Relaxed point defects in SrVO3 (Pm-3m)

Each is one defect in a periodic cell, named by the atoms that it adds and removes. Nearby atoms may have rearranged, and its site needn't be the most stable one. Unless it was free, the lattice is the bulk crystal's, which may come from another functional.

One O vacancy (O35Sr12V12, net moment 14 μB), relaxed in r2SCAN:
59
Lattice="3.8407 7.6815 3.8407 3.8407 3.8407 -7.6815 -7.6815 3.8407 3.8407" pbc="T T T"
Sr 1.92 5.761 -5.761
O 1.916 3.898 -3.9
O -0.128 5.84 -3.85
O 3.873 5.772 -3.853
O 1.918 7.682 -3.862
V 0.197 7.682 -3.845
V 3.932 7.7 -3.844
O 3.841 9.602 -3.841
O -3.709 7.683 -1.992
O -0.113 7.676 -1.998
O 0 3.841 -1.92
Sr 1.933 5.737 -1.889
O 3.823 7.681 -1.94
Sr 1.928 9.609 -1.877
Sr 5.762 9.567 -1.877
Sr -1.897 9.653 -1.855
O 0 11.522 -1.92
O 3.812 11.522 -1.927
Sr -1.909 5.695 -1.847
O 0.128 1.842 0.01
V 0.011 3.839 0.019
O 1.914 3.878 0.006
O -3.841 5.761 0
O -0.015 5.774 0.006
V -3.827 7.699 -0.003
O -1.909 7.68 0.039
V -0.016 7.681 0.021
O 1.92 7.681 0
V 3.857 7.682 -0.021
O -0.004 9.588 -0.003
O 3.856 9.589 -0.006
V 0.047 11.522 0.006
O 1.926 11.485 -0.006
V 3.83 11.524 -0.019
O -1.875 11.59 0.013
O 0.162 13.531 0.003
O -1.916 3.784 0.059
Sr -5.773 5.827 1.847
O 0.029 3.841 1.927
Sr -1.921 5.796 1.877
Sr 1.913 5.754 1.877
O -3.879 7.682 1.924
O 0.018 7.682 1.94
Sr -1.92 9.602 1.92
Sr 1.907 9.626 1.889
O 0.038 11.522 1.917
O -3.973 3.839 1.992
O 3.953 7.687 1.998
O -4.002 5.673 3.838
O -1.966 7.614 3.828
V -3.888 7.682 3.835
V -0.091 7.663 3.844
V 3.644 7.681 3.845
O -3.837 9.616 3.844
O -1.932 11.524 3.802
V -0.014 11.505 3.844
O 1.922 7.681 3.862
O -0.033 9.591 3.853
Sr -1.944 9.551 5.696
